Relaxed surfaces of Ba3Y2O6 (Cmce)

Miller indices refer to the conventional cell with roughly a = 6.2 Å, b = 21.6 Å, c = 6.2 Å. A slab's termination, or an adsorbate's site, needn't be the most stable one. Unless it was free, the lattice is the bulk crystal's, which may come from another functional.

A (111) slab (18 Ba, 36 O and 12 Y atoms), relaxed in r2SCAN:
66
Lattice="8.7717 0 0 2.1833 10.9245 0 0 0 28.0351" pbc="T T F"
O 4.356 3.933 7.945
O 8.749 3.916 7.948
Y 2.165 4.373 8.204
Y 6.553 4.363 8.176
O 6.537 6.239 9.094
O 2.174 6.257 9.146
Ba 2.147 8.881 9.122
Ba 6.582 8.805 9.205
O 4.352 10.253 9.292
O 8.765 10.451 9.297
Ba 4.382 1.723 9.628
Ba 8.726 1.719 9.622
O 2.169 3.154 9.958
O 6.555 3.199 9.97
Ba 4.366 5.664 10.61
Ba 8.731 5.674 10.643
O 8.526 8.048 11.338
O 4.519 7.976 11.528
Y 4.377 10.078 11.515
Y 8.725 10.129 11.504
O 2.171 10.334 11.496
O 6.543 10.644 11.505
O 8.747 2.842 12.046
O 4.362 3.106 12.098
Y 2.152 3.362 12.24
Y 6.571 3.356 12.264
O 2.019 5.429 12.706
O 6.727 5.396 12.801
Ba 2.17 7.913 13.299
Ba 6.576 7.904 13.301
O 8.746 10.121 13.753
O 4.357 10.205 13.767
Ba 4.367 0.88 14.018
Ba 8.752 0.88 14.018
O 6.559 2.48 14.268
O 2.17 2.564 14.282
Ba 4.34 4.781 14.734
Ba 8.746 4.773 14.736
O 4.19 7.289 15.234
O 8.897 7.257 15.33
Y 4.345 9.33 15.771
Y 8.765 9.323 15.795
O 6.554 9.579 15.937
O 2.17 9.844 15.99
O 4.373 2.041 16.53
O 8.745 2.351 16.539
Y 2.191 2.556 16.531
Y 6.539 2.607 16.52
O 6.397 4.71 16.507
O 2.39 4.637 16.697
Ba 2.185 7.011 17.392
Ba 6.55 7.021 17.425
O 4.361 9.486 18.065
O 8.747 9.531 18.077
Ba 0.007 0.041 18.413
Ba 4.352 0.038 18.407
O 2.152 2.234 18.738
O 6.564 2.432 18.743
Ba 4.334 3.88 18.83
Ba 8.77 3.805 18.913
O 4.379 6.447 18.941
O 8.742 6.429 18.889
Y 8.751 8.313 19.831
Y 4.364 8.322 19.86
O 2.167 8.769 20.087
O 6.56 8.752 20.09

A (010) slab (12 Ba, 24 O and 8 Y atoms), relaxed in r2SCAN:
44
Lattice="8.7717 0 0 0.0387 8.7716 0 0 0 24.3468" pbc="T T F"
Ba 8.783 4.378 7.473
O 6.648 2.756 7.837
O 2.138 2.777 7.877
O 1.661 6.379 7.899
O 7.171 6.409 7.868
Ba 4.393 4.178 8.1
Ba 0.042 8.386 8.142
Ba 4.407 8.747 8.424
O 4.408 6.474 9.753
Y 2.112 2.271 9.903
Y 6.671 2.259 9.864
Y 2.151 6.44 9.93
Y 6.668 6.451 9.895
O 2.25 8.738 9.928
O 6.579 8.739 9.932
O 4.393 2.19 10.011
O 8.771 2.161 10.6
O 6.592 4.356 10.669
O 8.788 6.615 10.68
O 2.215 4.356 10.763
Ba 4.401 0.04 12.138
Ba 8.76 0.007 12.145
Ba 4.445 4.34 12.145
Ba 8.746 4.366 12.152
O 4.44 6.571 13.528
O 2.152 0.007 13.611
O 4.42 2.194 13.622
O 6.605 0.005 13.69
O 6.596 4.383 14.279
Y 2.325 2.127 14.396
Y 6.517 2.106 14.427
O 0.038 2.226 14.359
O 0.057 6.555 14.363
Y 2.356 6.644 14.361
Y 6.525 6.664 14.387
O 2.312 4.387 14.537
Ba 0.039 4.398 15.867
Ba 0.419 8.761 16.149
Ba 4.608 4.392 16.19
O 2.364 1.624 16.423
O 6.019 6.64 16.414
O 2.419 7.133 16.392
O 6.02 2.131 16.453
Ba 4.389 0.003 16.817

A (151) slab (24 Ba, 48 O and 16 Y atoms), relaxed in r2SCAN with the first 36 atoms held:
88
Lattice="8.7717 0 0 2.1446 15.3218 0 0 0 27.7688" pbc="T T F"
O 4.299 15.262 11.988
Ba 2.184 3.084 12.125
Ba 6.491 3.141 12.07
O 6.54 0.158 12.21
Y 2.144 9.451 12.339
Y 6.492 9.478 12.313
Y 4.328 0.336 12.366
Y 8.752 0.309 12.392
Ba 4.309 12.554 12.353
Ba 8.694 12.554 12.353
O 8.704 9.629 12.495
Ba 8.753 6.646 12.635
Ba 4.288 6.703 12.58
O 4.318 9.846 12.718
O 2.116 13.693 13.519
O 4.104 1.96 13.71
O 1.902 5.035 13.721
O 6.501 13.91 13.742
O 8.976 1.614 14.048
O 6.521 8.06 14.027
O 6.773 4.688 14.059
O 2.135 8.277 14.249
Ba 2.124 0.002 15.133
O 8.704 12.124 15.051
Ba 8.734 15.267 15.189
O 4.318 12.341 15.274
Y 2.126 6.339 15.377
Y 6.549 6.312 15.403
Ba 4.328 9.416 15.416
Ba 8.714 9.416 15.416
Y 2.106 12.519 15.429
Y 6.53 12.492 15.456
Ba 8.693 3.564 15.644
O 4.338 6.49 15.559
Ba 4.387 3.508 15.699
O 8.723 6.708 15.781
O 8.796 7.381 8.436
O 6.363 10.357 8.384
O 6.554 3.327 8.743
O 2.135 3.435 8.835
O 8.726 12.626 8.859
O 4.259 12.678 8.957
Ba 6.747 6.27 9.095
Ba 1.936 6.214 9.217
Y 6.512 12.402 9.21
Y 8.716 3.33 9.281
Y 4.361 3.415 9.251
Y 2.088 12.6 9.325
Ba 8.48 9.634 9.354
Ba 2.226 0.078 9.534
Ba 6.479 0.17 9.574
Ba 4.452 9.767 9.597
O 6.544 14.362 10.25
O 2.048 14.423 10.279
O 8.629 5.051 10.503
O 4.488 4.995 10.602
O 4.358 1.917 10.662
O 6.217 8.054 10.777
O 8.708 2.012 10.864
O 2.163 11.143 10.862
O 2.345 7.751 11.118
O 6.456 11.357 11.137
O 6.566 10.613 16.631
O 10.677 14.219 16.651
O 2.17 4.636 16.905
O 2.088 10.827 16.907
O 6.805 13.916 16.992
O 6.52 4.731 17.107
O 6.389 1.653 17.167
O 2.249 1.597 17.266
O 2.203 7.546 17.49
O 6.478 7.608 17.519
Ba 4.399 6.478 18.195
Ba 8.652 6.571 18.234
Ba 8.571 12.203 18.172
Y 2.163 9.37 18.444
Ba 4.542 12.336 18.415
Y 6.517 3.233 18.518
Y 2.161 3.318 18.488
Ba 0.17 0.434 18.552
Y 6.51 9.567 18.559
Ba 4.131 0.378 18.674
O 8.764 9.292 18.812
O 8.742 3.213 18.934
O 4.296 9.344 18.91
O 4.324 3.321 19.025
O 4.227 14.589 19.333
O 6.659 11.613 19.385

A (113) slab (36 Ba, 72 O and 24 Y atoms), relaxed in r2SCAN with the first 50 atoms held:
132
Lattice="11.1406 0 0 -5.1571 18.8881 0 0 0 27.5398" pbc="T T F"
O 5.408 13.657 11.636
O 8.285 4.294 11.664
Ba 0 0 11.813
Ba -2.579 9.444 11.813
O 0.576 5.231 11.991
O -2.302 14.594 11.962
O 6.176 1.799 12.077
Ba 1.192 10.492 12.119
Ba 3.77 1.011 12.225
Y 8.189 2.245 12.567
O 7.426 7.101 12.643
Y 5.611 11.671 12.618
O 4.548 16.464 12.614
O 3.597 11.017 12.725
O 0.667 13.485 12.858
O -3.161 17.401 12.941
Y 1.232 3.369 13.016
O -0.284 8.038 12.969
Y -1.346 12.831 12.965
Ba 5.651 4.603 13.358
O 3.246 3.815 13.506
Ba 3.073 14.01 13.464
O 8.846 0.383 13.592
O 6.566 9.909 13.621
Ba 9.422 5.614 13.77
Ba 6.843 15.058 13.77
O 1.136 1.32 13.919
O -1.143 10.845 13.947
O 4.457 7.413 14.034
Ba -0.527 16.106 14.076
Ba 2.051 6.625 14.182
Y 6.47 7.859 14.524
O 7.986 3.19 14.571
O 5.707 12.716 14.599
Y 3.892 17.285 14.574
O 1.878 16.632 14.681
O 4.105 0.211 14.815
O 0.277 4.127 14.897
O -2.003 13.652 14.926
Y -3.065 18.445 14.922
Y -0.487 8.983 14.973
Ba 3.932 10.217 15.315
Ba 6.511 0.736 15.421
O 7.127 5.997 15.549
O 1.527 9.429 15.463
O 4.847 15.523 15.578
Ba 10.281 1.784 15.727
Ba 7.703 11.228 15.727
O -0.583 6.934 15.876
O -2.862 16.459 15.904
Ba -4.285 16.568 8.028
O -0.162 1.562 8.194
O -2.789 11.061 8.341
Ba 2.201 8.66 8.586
O 4.42 9.922 8.582
Ba -0.387 18.255 8.624
Y 9.245 0.428 8.849
Y 6.6 9.835 8.816
O 5.685 14.647 8.833
O 7.068 0.193 8.888
O 3.914 1.747 8.904
O 7.902 4.657 8.924
O -2.164 15.643 9.044
Y 1.795 1.415 9.128
Y -0.769 10.896 9.13
O 1.333 6.291 9.175
O 1.282 11.736 9.301
Ba 6.349 2.752 9.541
Ba 3.846 12.197 9.463
Ba -1.023 3.924 9.67
O 4.876 17.524 9.652
Ba -3.507 13.254 9.83
O -3.156 18.32 9.845
O 7.074 8.097 9.865
O -0.32 9.019 9.927
Ba 2.898 4.764 10.234
Ba 0.358 14.153 10.266
Y 7.266 5.993 10.514
O 6.333 10.935 10.649
O 2.548 15.109 10.641
Y 4.621 15.464 10.598
O 9.172 1.507 10.674
O 5.244 5.387 10.89
O 1.53 2.404 10.989
Y 0.464 7.222 10.994
O -1.318 11.834 10.952
Y -2.27 16.586 11.022
O 2.348 8.206 11.187
O -0.307 17.416 11.207
Ba 2.212 17.832 11.418
Ba 4.83 8.382 11.555
O 2.771 12.789 15.91
Ba 2.925 2.885 16.015
Ba 0.275 12.297 16.069
Y 7.288 4.035 16.542
Y 4.679 13.498 16.493
O 5.367 3.099 16.584
O 6.257 8.789 16.562
O 3.813 18.333 16.578
O 2.493 5.713 16.681
O -0.102 15.179 16.838
O 1.256 0.309 16.862
Y 0.414 5.213 16.905
O -1.397 9.718 16.868
Y -2.126 14.656 17.052
Ba 2.143 15.975 17.271
Ba 4.79 6.456 17.389
O 5.087 11.57 17.613
O 8.317 2.367 17.725
Ba 8.565 7.396 17.7
O -2.139 12.53 17.694
Ba 6.101 16.761 17.84
O 0.316 3.17 17.875
Ba 1.381 8.56 17.984
Ba -1.346 17.827 17.992
O 3.795 14.372 18.326
Y 8.527 0.372 18.406
Y 5.791 9.734 18.415
O 1.228 18.816 18.362
O 7.245 5.051 18.497
O 3.926 8.619 18.498
O -2.84 15.993 18.647
Y 1.073 1.362 18.701
O -0.617 6.001 18.672
Y -1.549 10.817 18.696
O 0.683 10.948 18.706
O 3.227 1.415 18.885
Ba 5.475 2.27 19.011
Ba 2.91 12.196 19.015
O 7.822 9.615 19.184
O 10.479 0.218 19.338
Ba 9.377 4.1 19.508

A (131) slab (18 Ba, 36 O and 12 Y atoms), relaxed in r2SCAN with the first 24 atoms held:
66
Lattice="8.7717 0 0 -2.2219 12.5625 0 0 0 26.7025" pbc="T T F"
Ba 4.387 1.229 11.33
Ba -0.098 10.254 11.636
Ba 4.368 10.213 11.704
O 2.154 2.94 12.335
O 4.338 7.131 12.337
O 6.54 3.205 12.498
O -0.048 7.396 12.5
Y 2.164 7.587 12.639
Y 6.511 7.607 12.607
O 4.085 12.494 12.775
O 0.185 12.24 13.188
Ba -0.039 4.594 13.351
Ba 4.347 4.594 13.351
O 6.287 9.509 13.515
O 2.388 9.256 13.927
Y 2.183 1.58 14.095
Y 6.531 1.6 14.063
O -0.029 1.791 14.203
O 2.154 5.982 14.205
O 4.357 2.056 14.366
O 6.54 6.247 14.368
Ba 2.105 11.537 14.999
Ba 6.57 11.495 15.066
Ba 4.307 7.958 15.373
Ba -0.061 12.494 8.117
Ba 4.341 12.505 8.19
O -0.041 9.64 8.335
O 4.324 9.655 8.341
Y 2.141 9.649 8.814
Y 6.527 9.628 8.755
O 6.554 5.693 9.237
O 2.126 11.729 9.199
O 2.145 5.741 9.282
O 6.54 11.682 9.279
O 2.108 1.677 9.619
Ba 4.362 6.661 9.646
O 6.573 1.698 9.717
Ba -0.052 6.673 9.686
Y 2.177 3.778 10.256
Y 6.529 3.808 10.31
O 4.347 4.061 10.614
O 6.552 8.808 10.647
O -0.029 4.092 10.661
O 2.112 8.97 10.789
Ba -0.03 1.358 11.237
Ba -0.047 7.829 15.466
O 6.582 0.217 15.913
O -0.048 5.095 16.042
O 2.143 0.379 16.056
O 4.347 5.126 16.088
Y 2.165 5.379 16.392
Y 6.517 5.409 16.447
Ba -0.026 2.514 17.016
O 2.121 7.489 16.986
Ba 4.333 2.526 17.057
O 6.586 7.51 17.084
O 6.55 3.446 17.421
O -0.068 10.068 17.424
O 2.141 3.494 17.465
O 4.347 10.02 17.504
Y -0.055 12.122 17.948
Y 4.332 12.101 17.888
O 2.149 12.094 18.362
O 6.513 12.11 18.368
Ba 2.131 9.245 18.513
Ba 6.534 9.255 18.585

A (131) slab (18 Ba, 36 O and 12 Y atoms), relaxed in r2SCAN:
66
Lattice="8.7717 0 0 -2.2219 12.5625 0 0 0 27.3156" pbc="T T F"
Ba 6.131 11.515 8.29
O -0.034 5.066 8.611
Ba -0.153 7.884 8.572
O 4.332 4.9 8.904
O 6.783 0.828 9.12
Y 6.519 5.152 9.178
Y 2.164 5.26 9.215
O -0.685 10.161 9.33
O 2.122 1.129 9.398
Ba 4.418 2.116 9.767
O 4.614 10.163 9.838
Ba -0.008 2.302 9.996
O 1.741 7.195 9.973
O 6.876 6.953 10.237
Y -0.042 11.855 10.558
O 6.602 3.911 10.829
Y 4.282 11.997 10.801
O 2.119 12.162 10.944
O 6.546 12.274 10.967
O 2.097 4.302 11.066
Ba 2.399 9.22 11.4
Ba 6.436 9.29 11.49
Ba 4.444 5.623 12
Ba -0.12 5.681 11.95
O 4.382 2.609 12.497
O -0.013 10.797 12.567
O -0.018 2.777 12.723
Y 2.217 3.007 12.926
O 4.138 7.99 12.948
O 4.351 11.195 12.904
Y 6.53 3.044 12.976
O 0.192 7.556 13.586
Ba 0 0 13.658
Ba 4.386 0 13.658
O 6.358 5.007 13.73
Y 0.02 9.519 14.34
O 2.199 1.367 14.412
O 2.412 4.573 14.367
Y 4.333 9.555 14.389
O 6.568 9.786 14.593
O 6.563 1.765 14.749
O 2.167 9.954 14.818
Ba 2.106 6.94 15.316
Ba 6.67 6.882 15.365
Ba 0.114 3.272 15.826
Ba 4.15 3.343 15.915
O 4.453 8.26 16.25
O 0.003 0.289 16.349
O 4.43 0.4 16.372
Y 2.268 0.566 16.514
O -0.053 8.652 16.486
Y 6.592 0.708 16.757
O -0.326 5.61 17.078
O 4.809 5.367 17.343
Ba 6.558 10.261 17.32
O 1.936 2.4 17.478
Ba 2.132 10.447 17.549
O 4.428 11.434 17.917
O 7.235 2.402 17.985
Y 4.386 7.303 18.101
Y 0.031 7.41 18.138
O -0.233 11.734 18.195
O 2.218 7.662 18.411
Ba 6.703 4.678 18.744
O 6.584 7.496 18.705
Ba 0.419 1.047 19.026

A (113) slab (36 Ba, 72 O and 24 Y atoms), relaxed in r2SCAN with the first 52 atoms held:
132
Lattice="11.1406 0 0 -5.1571 18.8881 0 0 0 27.3908" pbc="T T F"
Ba 6.511 0.736 11.508
O 1.527 9.429 11.549
O 7.127 5.997 11.636
O 4.847 15.523 11.664
Ba 10.281 1.784 11.813
Ba 7.703 11.228 11.813
O -0.583 6.934 11.962
O -2.862 16.459 11.991
Ba 2.911 2.832 12.119
O 2.738 13.027 12.077
Ba 0.332 12.239 12.225
Y 7.33 4.011 12.618
O 6.267 8.804 12.614
Y 4.751 13.473 12.567
O 3.988 18.33 12.643
O 5.316 3.358 12.725
O 2.386 5.825 12.858
O -1.442 9.741 12.941
O 1.435 0.378 12.969
Y 0.373 5.171 12.965
Y -2.206 14.598 13.016
Ba 2.213 15.831 13.358
Ba 4.792 6.35 13.464
O -0.192 15.043 13.506
O 8.285 2.249 13.621
O 5.408 11.611 13.592
Ba 8.562 7.398 13.77
Ba 5.983 16.842 13.77
O 0.576 3.185 13.947
O -2.302 12.548 13.919
O 1.019 18.641 14.034
Ba 1.192 8.446 14.076
Ba -1.387 17.853 14.182
Y 8.189 0.199 14.524
O 7.426 5.056 14.599
Y 5.611 9.625 14.574
O 4.548 14.418 14.571
O 3.597 8.972 14.681
O 0.667 11.439 14.815
O -0.284 5.992 14.926
Y -1.346 10.785 14.922
O -3.161 15.355 14.897
Y 1.232 1.324 14.973
Ba 5.651 2.557 15.315
Ba 3.073 11.965 15.421
O 3.246 1.769 15.463
O 3.689 17.225 15.549
O 6.566 7.863 15.578
Ba 9.422 3.568 15.727
Ba 6.843 13.012 15.727
O -1.143 8.8 15.904
O -4.021 18.162 15.876
Ba 5.999 18.398 8.047
O 10.161 3.245 8.148
Ba -2.451 9.049 8.098
O 7.659 12.596 8.152
Ba 3.989 1.223 8.506
O 6.199 2.216 8.591
Ba 1.38 10.502 8.669
Y 8.368 2.208 8.812
O 0.626 12.922 8.849
O 7.614 7.105 8.896
O 3.634 11.449 8.911
Y 5.834 11.625 8.854
O 4.898 16.458 8.872
Y 0.974 3.209 9.096
O -0.255 8.101 9.066
Y -1.525 12.674 9.099
O -3.06 17.371 9.062
O 3.165 3.548 9.174
O 9.076 0.387 9.647
Ba 5.534 4.625 9.572
Ba 2.896 13.934 9.592
O 6.629 9.865 9.666
O 1.157 1.23 9.813
Ba 9.399 5.646 9.874
O -1.26 10.745 9.93
Ba 6.829 15.117 9.865
O 4.437 7.012 10.319
Ba 2.04 6.683 10.414
Ba -0.619 16.208 10.352
O 8.166 3.269 10.634
Y 6.378 7.801 10.605
O 5.737 12.727 10.656
O 1.815 16.542 10.716
Y 3.848 17.234 10.65
O 4.132 0.189 10.849
O 0.51 4.218 10.861
O -1.845 13.8 10.857
Y -3.067 18.434 11.032
Y -0.512 8.934 11.127
Ba 3.955 10.26 11.62
O 4.54 5.048 15.617
Ba -0.535 14.131 16.105
Ba 2.076 4.703 16.179
O 1.962 14.181 16.238
O 7.97 1.181 16.498
Y 6.309 5.825 16.512
O 5.589 10.66 16.532
Y 3.77 15.254 16.587
O -0.969 16.98 16.555
O 0.312 2.065 16.848
O 1.663 7.412 16.754
O -2.114 11.531 16.854
Y -0.384 7.031 17.089
Y -3.008 16.499 17.053
Ba 3.8 8.374 17.368
O 6.87 3.949 17.55
O 4.721 13.495 17.543
Ba 1.286 17.758 17.456
O -0.482 4.889 17.694
O -2.879 14.378 17.666
Ba 7.902 9.21 17.815
Ba 5.301 18.615 17.88
Ba 0.414 10.308 18.047
Ba 3.107 0.901 18.067
O 5.229 6.488 18.286
O 3.015 10.952 18.301
Y 7.581 2.124 18.387
Y 5.092 11.617 18.378
O 2.845 16.066 18.381
O 5.68 1.193 18.619
O -3.572 17.855 18.617
Y 0.183 3.194 18.683
O 2.398 3.437 18.669
O -1.025 8.389 18.654
Y -2.351 12.66 18.712
O -0.187 12.743 18.81
Ba 2.101 13.701 19.004
O 9.608 1.939 19.179
Ba 4.682 4.323 19.212
O 7.096 11.364 19.19

A (201) slab (24 Ba, 48 O and 16 Y atoms), relaxed in r2SCAN with the first 28 atoms held:
88
Lattice="12.7575 0 0 -5.1986 11.6502 0 0 0 26.8807" pbc="T T F"
O 2.292 11.385 11.515
O 10.747 0.468 12.055
O 4.765 4.349 12.055
O 1.769 6.293 12.055
O -4.213 10.174 12.055
O 10.09 3.74 12.595
Y 11.695 2.362 12.736
Ba 4.53 6.982 12.748
Ba 1.265 9.16 12.723
Ba 7.795 4.804 12.773
Y -2.634 11.602 12.76
O -1.03 10.224 12.901
O 3.512 1.846 13.44
O 0.515 3.79 13.44
O 7.291 7.671 13.44
O 4.295 9.615 13.44
O 6.768 2.579 13.98
Y 4.855 3.483 14.121
Y 1.176 5.813 14.145
Ba -2.643 8.379 14.108
Ba 6.795 10.473 14.133
Ba 8.674 0.917 14.158
O -0.736 6.716 14.286
O 11.498 1.625 14.825
O 5.516 5.506 14.825
O 2.52 7.45 14.825
O -3.462 11.331 14.825
O 1.863 10.722 15.365
O 6.333 5.748 8.106
O 1.177 1.72 8.166
Ba 5.638 8.116 8.584
Y 3.268 1.33 8.701
Y -0.024 3.473 8.665
O 10.662 4.134 8.742
Ba 8.73 5.824 8.738
O -0.471 11.374 8.771
Ba 1.845 10.503 8.97
O 1.144 5.104 9.344
O 7.813 9.025 9.317
O 4.569 11.232 9.307
O 4.283 2.986 9.488
Y 5.671 4.685 9.862
Ba 7.514 11.612 9.86
Ba 9.546 2.193 10.025
Y 1.889 6.996 10.074
O 0.448 8.511 10.142
Ba -1.846 9.567 10.072
O 3.529 8.447 10.315
O 7.434 3.616 10.392
O -0.334 2.67 10.638
O 2.637 0.659 10.658
O 6.312 6.708 10.767
O -3.037 7.06 11.087
Y 7.896 8.145 11.339
Y 4.24 10.498 11.314
Ba 5.616 1.559 11.391
Ba 2.32 3.49 11.368
Ba -1.099 5.512 11.368
Ba 4.818 0.17 15.497
Ba 1.42 2.313 15.535
Ba -1.752 4.406 15.459
Y 3.474 9.339 15.509
Y 7.059 6.928 15.592
O 8.841 5.756 15.744
O 4.192 3.092 16.222
O 1.163 5.079 16.246
O 5.22 10.603 16.167
O -1.493 9.454 16.367
O 8.879 1.886 16.656
O 8.102 8.783 16.654
Ba 6.99 3.581 16.838
Ba 0.415 7.839 16.794
Y -3.258 10.486 16.77
Y 10.818 1.102 17.041
Ba 3.804 5.863 17.048
O -0.531 2.797 17.428
O 2.638 0.705 17.546
O 6.481 6.347 17.615
O 3.333 8.549 17.565
Ba 9.286 6.788 18.027
O -1.022 6.08 18.051
Ba 7.785 0.003 18.184
O 5.879 1.724 18.23
Y 3.812 2.339 18.213
Y 0.479 4.462 18.194
Ba 5.63 9.279 18.332
O 2.576 4.075 18.711
O 10.197 0.002 18.797

A (203) slab (36 Ba, 72 O and 24 Y atoms), relaxed in r2SCAN with the first 50 atoms held:
132
Lattice="15.4712 0 0 0.6647 15.4569 0 0 0 26.1303" pbc="T T F"
O 14.51 4.997 11.198
O 4.752 1.864 11.343
O 2.282 4.443 11.343
O 12.82 9.593 11.343
O 10.35 12.172 11.343
O 1.868 7.708 11.489
Ba 10.293 15.294 11.727
Y 6.479 3.192 11.796
Y 3.445 6.316 11.752
Ba 15.768 9.67 11.82
Ba 13.03 12.482 11.774
O 8.056 1.8 12.059
O 7.643 5.064 12.204
O 5.172 7.643 12.204
O 15.711 12.792 12.204
O 13.24 15.371 12.204
O 10.886 4.511 12.35
Ba 0 0 12.635
Y 9.563 6.146 12.612
Ba 3.357 12.601 12.588
Ba 12.779 2.856 12.681
Y 6.573 9.311 12.657
O 5.25 10.946 12.92
O 2.896 0.086 13.065
O 0.425 2.665 13.065
O 10.964 7.814 13.065
O 8.493 10.393 13.065
O 8.08 13.657 13.211
Ba 0.368 5.787 13.449
Ba 5.843 0.162 13.542
Ba 3.106 2.975 13.496
Y 12.69 9.141 13.518
Y 9.657 12.265 13.473
O 14.267 7.749 13.78
O 5.786 3.285 13.926
O 3.315 5.864 13.926
O 13.854 11.014 13.926
O 11.383 13.593 13.926
O 1.626 10.46 14.072
Ba 8.903 3.094 14.31
Y 15.774 12.096 14.334
Ba 6.211 5.95 14.356
Ba 3.519 8.805 14.403
Y 12.784 15.261 14.379
O 10.796 1.439 14.641
O 14.039 0.886 14.787
O 9.107 6.035 14.787
O 6.636 8.615 14.787
O 1.704 13.764 14.787
O 13.626 4.15 14.932
O 13.537 1.067 8.006
O 8.099 7.85 7.994
Ba 0.485 0.985 8.311
Y 10.102 7.059 8.408
Y 7.379 9.865 8.432
Ba 13.081 3.469 8.453
O 5.458 10.918 8.497
O 11.149 5.163 8.554
Ba 4.221 13.112 8.632
O 3.989 0.408 8.75
O 0.984 3.44 8.837
O 11.529 8.575 8.832
O 8.945 11.212 8.877
Ba 6.39 0.913 9.234
Ba 3.767 3.69 9.24
Y 13.404 9.601 9.285
Y 10.147 12.988 9.341
Ba 0.962 6.325 9.429
O 6.525 3.608 9.618
O 4.045 6.225 9.637
O 14.656 7.986 9.595
O 14.611 11.42 9.639
O 11.927 14.163 9.713
O 8.638 14.37 9.811
Y 12.681 0.416 9.919
Ba 6.756 6.442 9.937
O 2.083 14.484 10.03
Ba 9.622 3.755 10.144
Ba 4.144 9.38 10.079
O 11.586 2.213 10.155
Y 0.848 12.637 10.16
O 2.498 11.351 10.358
O 9.534 6.786 10.467
O 7.001 9.331 10.478
O 14.722 1.468 10.556
Y 3.341 0.17 10.836
Ba 12.596 6.648 10.865
Ba 9.959 9.542 10.904
O 5.099 13.809 10.929
Y 0.368 3.326 10.96
Ba 7.195 12.391 11.024
Ba 11.982 6.085 15.211
Ba 9.279 8.904 15.214
Ba 6.542 11.792 15.16
Y 3.438 15.133 15.246
Y 15.206 2.715 15.258
O 3.83 1.574 15.585
O 4.95 13.679 15.61
O 12.059 9.181 15.659
O 9.637 11.805 15.653
O 7.055 0.822 15.79
O 1.6 3.96 15.983
Y 2.861 5.802 15.998
O 1.145 6.973 16.037
Ba 15.049 8.943 16.015
Ba 9.779 14.72 16.057
Y 5.876 2.589 16.193
Ba 12.481 11.957 16.189
O 4.456 10.336 16.312
O 7.249 4.311 16.391
O 4.586 7.056 16.494
O 15.47 12.035 16.51
O 12.812 14.589 16.486
O 10.651 4.188 16.565
Ba 12.135 2.244 16.804
Y 5.846 8.839 16.792
Ba 2.739 12.19 16.756
Y 9.037 5.445 16.851
Ba 15.429 14.751 16.909
O 10.063 7.348 17.305
O 7.571 10.082 17.251
O 2.564 15.177 17.279
O 14.64 2.633 17.361
Ba 14.956 5.257 17.449
O 13.512 7.312 17.454
Y 11.726 8.58 17.698
Y 9.121 11.485 17.718
Ba 6.278 14.96 17.681
Ba 2.601 2.06 17.813
O 8.368 13.498 17.77
O 5.07 1.922 18.091
O 11.085 10.62 18.137
